Relaxed structures from a DFT study of W on Pd's site at the 1/2⟨110⟩ edge dislocation in Pd (Fm-3m)

They can include metastable forms and reference structures, such as a clean host or a free molecule. Learned potentials proposed many of the starting structures, and made any amorphous part.

The defect in the dipole's cell (Pd743W), relaxed in PBEsol with the first 502 atoms held:
744
Lattice="42.7653 0 0 0.0709 26.8455 2.3746 0 0 9.4982" pbc="T T T"
Pd 19.952 1.072 0.744
Pd 17.099 1.223 0.717
Pd 42.672 1.163 0.729
Pd 2.759 1.301 0.702
Pd 5.615 1.403 0.681
Pd 8.49 1.445 0.675
Pd 11.375 1.429 0.677
Pd 14.242 1.353 0.69
Pd 28.56 7.422 0.691
Pd 31.296 7.415 0.692
Pd 34.032 7.45 0.688
Pd 25.825 7.469 0.686
Pd 36.768 7.527 0.678
Pd 23.094 7.56 0.677
Pd 17.703 7.836 0.699
Pd 2.09 7.926 0.721
Pd 25.638 0.809 0.789
Pd 22.799 0.926 0.769
Pd 15.075 7.994 0.783
Pd 4.701 8.055 0.832
Pd 12.482 8.064 0.921
Pd 9.889 8.043 1.013
Pd 7.291 8.064 0.969
Pd 1.243 3.424 1.444
Pd 15.761 3.484 1.424
Pd 4.111 3.552 1.403
Pd 7.01 3.616 1.367
Pd 9.948 3.619 1.358
Pd 12.875 3.589 1.381
Pd 29.904 2.946 1.537
Pd 27.099 2.981 1.532
Pd 32.707 2.965 1.535
Pd 35.514 3.035 1.523
Pd 24.288 3.066 1.517
Pd 38.33 3.146 1.502
Pd 21.464 3.19 1.493
Pd 18.623 3.336 1.463
Pd 41.16 3.28 1.475
Pd 27.237 9.691 1.487
Pd 24.538 9.759 1.493
Pd 21.853 9.876 1.502
Pd 19.187 10.027 1.525
Pd 40.721 9.968 1.505
Pd 0.616 10.122 1.538
Pd 16.535 10.191 1.566
Pd 3.267 10.27 1.586
Pd 5.924 10.349 1.65
Pd 13.882 10.313 1.624
Pd 22.004 16.691 1.582
Pd 19.348 16.853 1.617
Pd 16.674 16.993 1.633
Pd 3.171 17.056 1.639
Pd 5.872 17.128 1.643
Pd 11.281 17.143 1.644
Pd 13.982 17.092 1.639
Pd 8.577 17.154 1.645
Pd 11.226 10.348 1.686
Pd 8.577 10.352 1.699
Pd 8.475 5.786 1.98
Pd 11.438 5.781 2
Pd 14.426 5.729 2.107
Pd 5.493 5.775 2.059
Pd 39.642 5.413 2.242
Pd 20.17 5.457 2.229
Pd 42.453 5.544 2.21
Pd 17.334 5.599 2.187
Pd 2.546 5.68 2.16
Pd 25.754 5.236 2.28
Pd 28.529 5.183 2.29
Pd 31.3 5.176 2.292
Pd 34.073 5.216 2.284
Pd 22.97 5.331 2.259
Pd 36.852 5.298 2.267
Pd 23.247 12.076 2.317
Pd 20.579 12.222 2.337
Pd 4.317 26.004 2.342
Pd 12.827 26.043 2.337
Pd 7.152 26.075 2.332
Pd 9.99 26.089 2.332
Pd 17.918 12.384 2.362
Pd 1.894 12.47 2.375
Pd 15.253 12.525 2.39
Pd 4.564 12.58 2.404
Pd 7.238 12.622 2.434
Pd 9.909 12.623 2.443
Pd 12.581 12.602 2.422
Pd 20.831 19.043 2.447
Pd 4.473 19.346 2.444
Pd 15.414 19.299 2.449
Pd 7.209 19.397 2.438
Pd 9.945 19.406 2.438
Pd 12.681 19.374 2.441
Pd 24.215 25.512 2.43
Pd 21.361 25.654 2.402
Pd 18.509 25.806 2.376
Pd 1.48 25.888 2.362
Pd 15.665 25.943 2.352
Pd 18.136 19.185 2.457
Pd 9.933 1.444 3.05
Pd 21.734 7.62 3.048
Pd 38.132 7.58 3.047
Pd 40.849 7.706 3.042
Pd 21.376 0.997 3.132
Pd 18.526 1.148 3.105
Pd 41.248 1.09 3.115
Pd 1.333 1.235 3.09
Pd 15.671 1.293 3.078
Pd 4.186 1.359 3.065
Pd 7.05 1.432 3.051
Pd 12.811 1.399 3.056
Pd 27.192 7.44 3.064
Pd 29.928 7.414 3.066
Pd 32.664 7.428 3.065
Pd 24.458 7.51 3.056
Pd 35.4 7.484 3.058
Pd 0.767 7.849 3.065
Pd 19.036 7.759 3.056
Pd 16.382 7.917 3.107
Pd 3.401 8 3.143
Pd 21.947 14.417 3.14
Pd 27.057 0.769 3.169
Pd 24.219 0.863 3.154
Pd 13.777 8.047 3.224
Pd 19.286 14.579 3.166
Pd 16.62 14.729 3.186
Pd 3.207 14.797 3.197
Pd 13.942 14.833 3.203
Pd 5.89 14.87 3.212
Pd 8.575 14.893 3.223
Pd 11.259 14.882 3.219
Pd 3.027 21.535 3.233
Pd 16.91 21.475 3.249
Pd 5.805 21.612 3.218
Pd 8.577 21.646 3.212
Pd 11.348 21.633 3.215
Pd 14.124 21.575 3.226
Pd 5.997 8.076 3.279
Pd 22.554 21.204 3.323
Pd 19.713 21.346 3.279
Pd 8.589 8.047 3.383
Pd 11.187 8.053 3.356
Pd 8.476 3.621 3.733
Pd 11.417 3.611 3.74
Pd 17.194 3.412 3.819
Pd 42.581 3.352 3.835
Pd 2.674 3.493 3.799
Pd 14.322 3.546 3.776
Pd 5.555 3.595 3.758
Pd 31.305 2.949 3.912
Pd 25.695 3.018 3.901
Pd 28.502 2.957 3.91
Pd 34.11 2.994 3.905
Pd 22.878 3.124 3.88
Pd 36.921 3.086 3.888
Pd 39.743 3.211 3.863
Pd 20.046 3.261 3.853
Pd 25.887 9.719 3.865
Pd 23.193 9.812 3.871
Pd 20.518 9.949 3.886
Pd 42.053 10.044 3.894
Pd 17.86 10.109 3.918
Pd 1.941 10.2 3.935
Pd 4.595 10.321 3.991
Pd 12.553 10.34 4.032
Pd 15.209 10.262 3.968
Pd 20.678 16.774 3.976
Pd 18.014 16.927 4.001
Pd 15.33 17.049 4.011
Pd 4.52 17.098 4.015
Pd 7.224 17.146 4.019
Pd 12.632 17.124 4.016
Pd 9.929 17.153 4.02
Pd 21.264 23.466 4.046
Pd 18.42 23.614 4.015
Pd 1.553 23.69 3.998
Pd 15.594 23.741 3.99
Pd 4.367 23.796 3.978
Pd 12.782 23.831 3.973
Pd 7.174 23.86 3.968
Pd 9.977 23.872 3.967
Pd 9.901 10.349 4.076
Pd 7.252 10.355 4.055
Pd 6.989 5.788 4.382
Pd 9.954 5.783 4.352
Pd 12.933 5.767 4.423
Pd 4.006 5.738 4.491
Pd 15.892 5.67 4.529
Pd 24.363 5.279 4.645
Pd 21.572 5.391 4.62
Pd 38.245 5.352 4.63
Pd 18.758 5.527 4.585
Pd 41.043 5.477 4.601
Pd 1.108 5.613 4.563
Pd 27.142 5.204 4.661
Pd 29.914 5.174 4.666
Pd 32.686 5.19 4.664
Pd 35.461 5.252 4.652
Pd 24.585 12.019 4.683
Pd 21.912 12.145 4.7
Pd 19.249 12.303 4.723
Pd 0.562 12.397 4.736
Pd 42.824 25.82 4.747
Pd 17.086 25.878 4.738
Pd 2.899 25.951 4.726
Pd 5.735 26.046 4.71
Pd 14.246 25.999 4.718
Pd 8.571 26.089 4.706
Pd 11.409 26.073 4.708
Pd 3.228 12.533 4.763
Pd 16.587 12.46 4.75
Pd 5.901 12.609 4.794
Pd 8.574 12.625 4.817
Pd 11.244 12.617 4.81
Pd 13.917 12.572 4.78
Pd 22.162 18.965 4.8
Pd 19.489 19.117 4.83
Pd 16.778 19.246 4.829
Pd 3.105 19.305 4.824
Pd 14.048 19.342 4.819
Pd 5.841 19.377 4.815
Pd 8.577 19.406 4.812
Pd 11.313 19.395 4.813
Pd 22.787 25.58 4.791
Pd 19.934 25.73 4.764
Pd 5.615 1.403 5.43
Pd 8.49 1.445 5.424
Pd 11.375 1.429 5.426
Pd 14.242 1.353 5.44
Pd 28.56 7.422 5.44
Pd 31.296 7.415 5.441
Pd 34.032 7.45 5.437
Pd 25.825 7.469 5.435
Pd 36.768 7.527 5.427
Pd 23.094 7.56 5.426
Pd 39.493 7.641 5.417
Pd 20.381 7.686 5.423
Pd 17.703 7.836 5.448
Pd 42.196 7.776 5.423
Pd 25.638 0.809 5.538
Pd 22.799 0.926 5.518
Pd 19.952 1.072 5.493
Pd 17.099 1.223 5.466
Pd 42.672 1.163 5.478
Pd 2.759 1.301 5.452
Pd 2.09 7.926 5.47
Pd 15.075 7.994 5.532
Pd 23.279 14.343 5.501
Pd 20.617 14.498 5.528
Pd 4.701 8.055 5.581
Pd 1.869 14.739 5.564
Pd 17.954 14.658 5.551
Pd 4.548 14.841 5.579
Pd 15.282 14.788 5.569
Pd 7.233 14.886 5.593
Pd 9.917 14.891 5.597
Pd 12.601 14.864 5.586
Pd 18.308 21.413 5.638
Pd 15.515 21.529 5.611
Pd 4.417 21.579 5.599
Pd 7.191 21.635 5.588
Pd 9.963 21.645 5.587
Pd 12.735 21.609 5.594
Pd 7.291 8.064 5.718
Pd 12.482 8.064 5.67
Pd 21.126 21.276 5.673
Pd 9.889 8.043 5.763
Pd 7.01 3.616 6.116
Pd 9.948 3.619 6.107
Pd 12.875 3.589 6.13
Pd 21.464 3.19 6.242
Pd 18.623 3.336 6.212
Pd 41.16 3.28 6.225
Pd 1.243 3.424 6.193
Pd 15.761 3.484 6.173
Pd 4.111 3.552 6.153
Pd 27.237 9.691 6.236
Pd 24.538 9.759 6.242
Pd 29.904 2.946 6.286
Pd 27.099 2.981 6.281
Pd 32.707 2.965 6.284
Pd 35.514 3.035 6.272
Pd 24.288 3.066 6.266
Pd 38.33 3.146 6.251
Pd 21.853 9.876 6.251
Pd 19.187 10.027 6.274
Pd 40.721 9.968 6.254
Pd 0.616 10.122 6.287
Pd 16.535 10.191 6.316
Pd 3.267 10.27 6.336
Pd 22.004 16.691 6.331
Pd 5.771 23.834 6.346
Pd 8.575 23.873 6.341
Pd 11.379 23.858 6.343
Pd 5.924 10.349 6.399
Pd 11.226 10.348 6.435
Pd 13.882 10.313 6.373
Pd 8.577 10.352 6.448
Pd 19.348 16.853 6.366
Pd 16.674 16.993 6.382
Pd 3.171 17.056 6.388
Pd 5.872 17.128 6.392
Pd 11.281 17.143 6.393
Pd 13.982 17.092 6.388
Pd 8.577 17.154 6.395
Pd 22.693 23.391 6.439
Pd 19.839 23.541 6.404
Pd 2.961 23.748 6.362
Pd 17.005 23.681 6.376
Pd 14.187 23.792 6.355
Pd 8.475 5.786 6.729
Pd 11.438 5.781 6.749
Pd 5.493 5.775 6.808
Pd 17.334 5.599 6.937
Pd 2.546 5.68 6.909
Pd 14.426 5.729 6.856
Pd 25.754 5.236 7.029
Pd 28.529 5.183 7.039
Pd 31.3 5.176 7.041
Pd 34.073 5.216 7.034
Pd 22.97 5.331 7.008
Pd 36.852 5.298 7.016
Pd 39.642 5.413 6.991
Pd 20.17 5.457 6.978
Pd 42.453 5.544 6.959
Pd 23.247 12.076 7.066
Pd 20.579 12.222 7.086
Pd 17.918 12.384 7.111
Pd 1.894 12.47 7.124
Pd 15.253 12.525 7.139
Pd 18.509 25.806 7.125
Pd 1.48 25.888 7.111
Pd 15.665 25.943 7.102
Pd 4.317 26.004 7.091
Pd 12.827 26.043 7.086
Pd 7.152 26.075 7.082
Pd 9.99 26.089 7.081
Pd 4.564 12.58 7.153
Pd 7.238 12.622 7.183
Pd 9.909 12.623 7.192
Pd 12.581 12.602 7.171
Pd 20.831 19.043 7.196
Pd 18.136 19.185 7.206
Pd 4.473 19.346 7.193
Pd 15.414 19.299 7.198
Pd 7.209 19.397 7.187
Pd 9.945 19.406 7.187
Pd 12.681 19.374 7.19
Pd 24.215 25.512 7.179
Pd 21.361 25.654 7.152
Pd 1.333 1.235 7.839
Pd 15.671 1.293 7.827
Pd 4.186 1.359 7.814
Pd 7.05 1.432 7.799
Pd 9.933 1.444 7.799
Pd 12.811 1.399 7.805
Pd 27.192 7.44 7.813
Pd 29.928 7.414 7.815
Pd 32.664 7.428 7.814
Pd 24.458 7.51 7.805
Pd 35.4 7.484 7.807
Pd 21.734 7.62 7.797
Pd 38.132 7.58 7.796
Pd 40.849 7.706 7.791
Pd 0.767 7.849 7.814
Pd 19.036 7.759 7.804
Pd 27.057 0.769 7.918
Pd 24.219 0.863 7.903
Pd 21.376 0.997 7.88
Pd 18.526 1.148 7.854
Pd 41.248 1.09 7.864
Pd 16.382 7.917 7.856
Pd 3.401 8 7.892
Pd 21.947 14.417 7.889
Pd 19.286 14.579 7.915
Pd 16.62 14.729 7.935
Pd 3.207 14.797 7.946
Pd 13.777 8.047 7.973
Pd 5.997 8.076 8.028
Pd 13.942 14.833 7.953
Pd 5.89 14.87 7.961
Pd 8.575 14.893 7.972
Pd 11.259 14.883 7.968
Pd 19.713 21.346 8.029
Pd 3.027 21.535 7.982
Pd 16.91 21.475 7.998
Pd 5.805 21.612 7.967
Pd 8.577 21.646 7.961
Pd 11.348 21.633 7.964
Pd 14.124 21.575 7.975
Pd 8.589 8.047 8.132
Pd 11.187 8.053 8.105
Pd 22.554 21.204 8.073
Pd 2.674 3.493 8.548
Pd 14.322 3.546 8.525
Pd 5.555 3.595 8.507
Pd 8.476 3.621 8.482
Pd 11.417 3.611 8.489
Pd 22.878 3.124 8.629
Pd 36.921 3.086 8.637
Pd 39.743 3.211 8.612
Pd 20.046 3.261 8.602
Pd 17.194 3.412 8.568
Pd 42.581 3.352 8.584
Pd 25.887 9.719 8.614
Pd 23.193 9.812 8.62
Pd 20.518 9.949 8.635
Pd 42.053 10.044 8.642
Pd 31.305 2.949 8.66
Pd 25.695 3.018 8.65
Pd 28.502 2.957 8.659
Pd 34.11 2.994 8.654
Pd 17.86 10.109 8.667
Pd 1.941 10.2 8.684
Pd 4.595 10.321 8.74
Pd 15.209 10.262 8.717
Pd 20.678 16.774 8.725
Pd 18.014 16.927 8.75
Pd 1.553 23.69 8.748
Pd 15.594 23.741 8.739
Pd 4.367 23.796 8.727
Pd 12.782 23.831 8.722
Pd 7.174 23.86 8.717
Pd 9.977 23.872 8.716
Pd 9.901 10.349 8.825
Pd 12.553 10.34 8.781
Pd 7.252 10.355 8.804
Pd 15.33 17.049 8.76
Pd 4.52 17.098 8.764
Pd 7.224 17.146 8.768
Pd 12.632 17.124 8.765
Pd 9.929 17.153 8.769
Pd 21.264 23.466 8.795
Pd 18.42 23.614 8.764
Pd 6.989 5.788 9.131
Pd 9.954 5.783 9.101
Pd 4.006 5.738 9.24
Pd 12.933 5.767 9.172
Pd 18.758 5.527 9.334
Pd 1.108 5.613 9.312
Pd 15.892 5.67 9.278
Pd 27.142 5.204 9.41
Pd 29.914 5.174 9.415
Pd 32.686 5.19 9.413
Pd 24.363 5.279 9.394
Pd 35.461 5.252 9.401
Pd 21.572 5.391 9.368
Pd 38.245 5.352 9.379
Pd 41.043 5.477 9.35
Pd 24.585 12.02 9.431
Pd 21.912 12.145 9.449
Pd 19.249 12.303 9.472
Pd 0.562 12.397 9.485
Pd 3.228 12.533 9.512
Pd 16.587 12.46 9.499
Pd 5.901 12.609 9.543
Pd 13.917 12.572 9.529
Pd 22.162 18.965 9.549
Pd 22.787 25.58 9.54
Pd 19.934 25.73 9.513
Pd 42.824 25.82 9.496
Pd 17.086 25.878 9.487
Pd 2.899 25.951 9.474
Pd 5.735 26.046 9.459
Pd 14.246 25.999 9.467
Pd 8.571 26.089 9.455
Pd 11.409 26.073 9.457
Pd 8.574 12.625 9.566
Pd 11.244 12.617 9.559
Pd 19.489 19.117 9.579
Pd 16.778 19.246 9.578
Pd 3.105 19.305 9.573
Pd 14.048 19.342 9.568
Pd 5.841 19.377 9.564
Pd 8.577 19.406 9.561
Pd 11.313 19.395 9.562
Pd 39.493 7.641 10.166
Pd 20.381 7.686 10.172
Pd 42.196 7.776 10.172
Pd 23.279 14.343 10.25
Pd 20.617 14.498 10.277
Pd 1.869 14.739 10.313
Pd 17.954 14.658 10.3
Pd 4.548 14.841 10.328
Pd 15.282 14.788 10.318
Pd 7.233 14.886 10.342
Pd 9.917 14.891 10.346
Pd 12.601 14.864 10.335
Pd 4.417 21.579 10.348
Pd 7.191 21.635 10.337
Pd 9.963 21.645 10.336
Pd 12.735 21.609 10.343
Pd 21.126 21.276 10.422
Pd 18.308 21.413 10.386
Pd 15.515 21.529 10.36
Pd 2.961 23.748 11.111
Pd 17.005 23.681 11.125
Pd 5.771 23.834 11.095
Pd 14.187 23.792 11.104
Pd 8.575 23.873 11.09
Pd 11.379 23.858 11.092
Pd 22.693 23.391 11.188
Pd 19.839 23.541 11.153
Pd 28.477 0.743 0.797
Pd 31.315 0.732 0.797
Pd 34.148 0.78 0.792
Pd 36.984 0.885 0.774
Pd 39.827 1.02 0.752
Pd 29.942 9.666 1.484
Pd 32.647 9.682 1.486
Pd 35.349 9.737 1.488
Pd 38.043 9.832 1.492
Pd 24.654 16.543 1.532
Pd 27.31 16.476 1.471
Pd 32.616 16.507 1.462
Pd 35.259 16.567 1.518
Pd 37.924 16.647 1.573
Pd 40.581 16.796 1.61
Pd 0.485 16.939 1.63
Pd 31.313 18.795 2.134
W 33.875 18.693 2.236
Pd 28.674 18.765 2.15
Pd 28.609 11.935 2.283
Pd 31.293 11.934 2.28
Pd 25.925 11.977 2.299
Pd 33.978 11.97 2.291
Pd 36.66 12.044 2.305
Pd 39.333 12.167 2.321
Pd 41.996 12.32 2.347
Pd 26.074 18.766 2.272
Pd 23.476 18.883 2.39
Pd 36.422 18.87 2.364
Pd 39.103 18.989 2.437
Pd 35.697 25.47 2.434
Pd 38.557 25.609 2.409
Pd 41.403 25.748 2.384
Pd 41.8 19.131 2.458
Pd 1.744 19.254 2.454
Pd 27.078 25.413 2.452
Pd 29.959 25.375 2.455
Pd 32.838 25.385 2.454
Pd 38.404 0.949 3.137
Pd 27.285 14.213 3.079
Pd 29.955 14.199 3.06
Pd 32.626 14.216 3.069
Pd 24.613 14.282 3.111
Pd 35.301 14.267 3.097
Pd 37.973 14.368 3.127
Pd 29.895 0.731 3.173
Pd 32.734 0.75 3.17
Pd 35.567 0.827 3.158
Pd 40.635 14.519 3.155
Pd 0.533 14.67 3.179
Pd 37.355 21.166 3.333
Pd 40.201 21.292 3.284
Pd 0.241 21.424 3.257
Pd 34.369 20.96 3.416
Pd 25.474 21.081 3.417
Pd 28.46 21.04 3.521
Pd 31.393 21.056 3.54
Pd 28.631 16.472 3.819
Pd 31.271 16.477 3.814
Pd 33.928 16.517 3.832
Pd 28.59 9.675 3.859
Pd 31.295 9.671 3.858
Pd 33.998 9.704 3.86
Pd 36.697 9.779 3.863
Pd 39.385 9.897 3.87
Pd 25.979 16.498 3.877
Pd 23.328 16.61 3.934
Pd 36.607 16.563 3.918
Pd 39.256 16.717 3.967
Pd 41.915 16.87 3.997
Pd 1.826 17.002 4.011
Pd 41.491 23.558 4.023
Pd 27.016 23.226 4.132
Pd 32.893 23.196 4.137
Pd 24.127 23.321 4.087
Pd 35.768 23.261 4.079
Pd 38.647 23.418 4.053
Pd 29.942 23.212 4.156
Pd 29.967 18.782 4.495
Pd 32.581 18.786 4.499
Pd 27.373 18.758 4.574
Pd 29.951 11.931 4.655
Pd 32.636 11.944 4.66
Pd 27.267 11.951 4.665
Pd 35.32 11.995 4.673
Pd 37.998 12.097 4.687
Pd 40.665 12.243 4.708
Pd 24.781 18.811 4.712
Pd 35.163 18.751 4.668
Pd 37.779 18.913 4.774
Pd 40.444 19.062 4.824
Pd 0.382 19.196 4.833
Pd 28.513 25.39 4.831
Pd 31.403 25.379 4.831
Pd 34.274 25.421 4.819
Pd 25.644 25.455 4.818
Pd 37.126 25.534 4.793
Pd 39.979 25.676 4.771
Pd 28.621 14.202 5.442
Pd 31.292 14.201 5.436
Pd 28.476 0.742 5.547
Pd 31.316 0.731 5.548
Pd 34.15 0.783 5.541
Pd 36.985 0.886 5.523
Pd 39.825 1.018 5.5
Pd 25.949 14.239 5.471
Pd 33.965 14.223 5.456
Pd 36.639 14.299 5.488
Pd 39.303 14.442 5.517
Pd 41.965 14.597 5.543
Pd 41.603 21.36 5.645
Pd 1.635 21.483 5.619
Pd 24.001 21.135 5.737
Pd 35.884 21.08 5.74
Pd 38.78 21.223 5.678
Pd 26.972 21.049 5.852
Pd 29.941 21.038 5.921
Pd 32.889 21.038 5.889
Pd 29.942 9.666 6.232
Pd 32.647 9.678 6.233
Pd 35.35 9.731 6.236
Pd 38.043 9.832 6.24
Pd 27.31 16.477 6.22
Pd 29.959 16.472 6.181
Pd 32.612 16.477 6.192
Pd 24.654 16.544 6.282
Pd 35.271 16.506 6.257
Pd 37.925 16.639 6.318
Pd 40.579 16.797 6.36
Pd 0.483 16.94 6.381
Pd 37.207 23.339 6.435
Pd 40.067 23.486 6.411
Pd 0.14 23.626 6.384
Pd 28.475 23.209 6.523
Pd 31.419 23.201 6.528
Pd 34.34 23.232 6.488
Pd 25.568 23.262 6.486
Pd 28.672 18.768 6.898
Pd 31.273 18.767 6.876
Pd 28.608 11.933 7.032
Pd 31.294 11.927 7.03
Pd 25.925 11.978 7.048
Pd 33.979 11.953 7.043
Pd 33.869 18.75 6.984
Pd 26.081 18.766 7.021
Pd 36.66 12.036 7.055
Pd 39.333 12.166 7.071
Pd 41.997 12.321 7.096
Pd 36.466 18.83 7.117
Pd 23.478 18.884 7.139
Pd 41.401 25.747 7.133
Pd 39.102 18.99 7.186
Pd 41.788 19.132 7.208
Pd 1.741 19.254 7.203
Pd 27.076 25.414 7.202
Pd 29.958 25.375 7.206
Pd 32.842 25.394 7.201
Pd 35.702 25.476 7.182
Pd 38.551 25.602 7.154
Pd 27.286 14.213 7.829
Pd 29.957 14.19 7.809
Pd 32.63 14.2 7.816
Pd 35.304 14.251 7.848
Pd 29.897 0.728 7.921
Pd 32.732 0.748 7.92
Pd 35.565 0.828 7.908
Pd 38.405 0.951 7.887
Pd 24.613 14.282 7.861
Pd 37.971 14.366 7.879
Pd 40.633 14.521 7.905
Pd 0.533 14.671 7.929
Pd 40.195 21.293 8.035
Pd 0.238 21.424 8.005
Pd 37.346 21.155 8.075
Pd 25.474 21.08 8.165
Pd 34.416 21.055 8.175
Pd 28.463 21.035 8.271
Pd 31.431 21.018 8.293
Pd 28.589 9.672 8.608
Pd 31.295 9.666 8.607
Pd 33.999 9.701 8.612
Pd 36.697 9.776 8.613
Pd 39.385 9.895 8.619
Pd 25.984 16.498 8.626
Pd 28.639 16.469 8.569
Pd 31.286 16.457 8.552
Pd 33.945 16.477 8.593
Pd 23.329 16.611 8.682
Pd 36.596 16.574 8.669
Pd 39.247 16.72 8.717
Pd 41.91 16.871 8.747
Pd 1.825 17.002 8.759
Pd 24.128 23.32 8.837
Pd 35.781 23.291 8.838
Pd 38.641 23.416 8.797
Pd 41.488 23.558 8.771
Pd 27.019 23.224 8.882
Pd 29.952 23.196 8.9
Pd 32.889 23.193 8.891
Pd 32.578 18.72 9.309
Pd 27.376 18.756 9.329
Pd 29.972 18.768 9.253
Pd 27.267 11.949 9.414
Pd 29.949 11.921 9.402
Pd 32.636 11.942 9.41
Pd 35.321 11.997 9.424
Pd 38 12.093 9.435
Pd 40.666 12.242 9.457
Pd 24.783 18.811 9.461
Pd 35.15 18.804 9.471
Pd 37.78 18.917 9.536
Pd 37.129 25.541 9.545
Pd 39.977 25.675 9.518
Pd 40.442 19.064 9.58
Pd 0.381 19.195 9.581
Pd 28.517 25.385 9.579
Pd 31.403 25.369 9.579
Pd 34.27 25.423 9.57
Pd 25.645 25.455 9.567
Pd 25.95 14.239 10.219
Pd 28.623 14.198 10.19
Pd 31.292 14.197 10.184
Pd 33.965 14.237 10.208
Pd 36.637 14.311 10.239
Pd 39.302 14.442 10.266
Pd 41.965 14.597 10.291
Pd 38.781 21.229 10.428
Pd 41.606 21.36 10.394
Pd 1.635 21.482 10.367
Pd 24.001 21.135 10.485
Pd 35.912 21.135 10.487
Pd 26.968 21.048 10.6
Pd 32.938 20.952 10.646
Pd 29.931 21.034 10.657
Pd 29.962 16.473 10.931
Pd 0.141 23.626 11.133
Pd 34.325 23.219 11.242
Pd 25.569 23.263 11.235
Pd 37.221 23.358 11.197
Pd 40.071 23.488 11.159
Pd 28.481 23.208 11.271
Pd 31.43 23.183 11.269
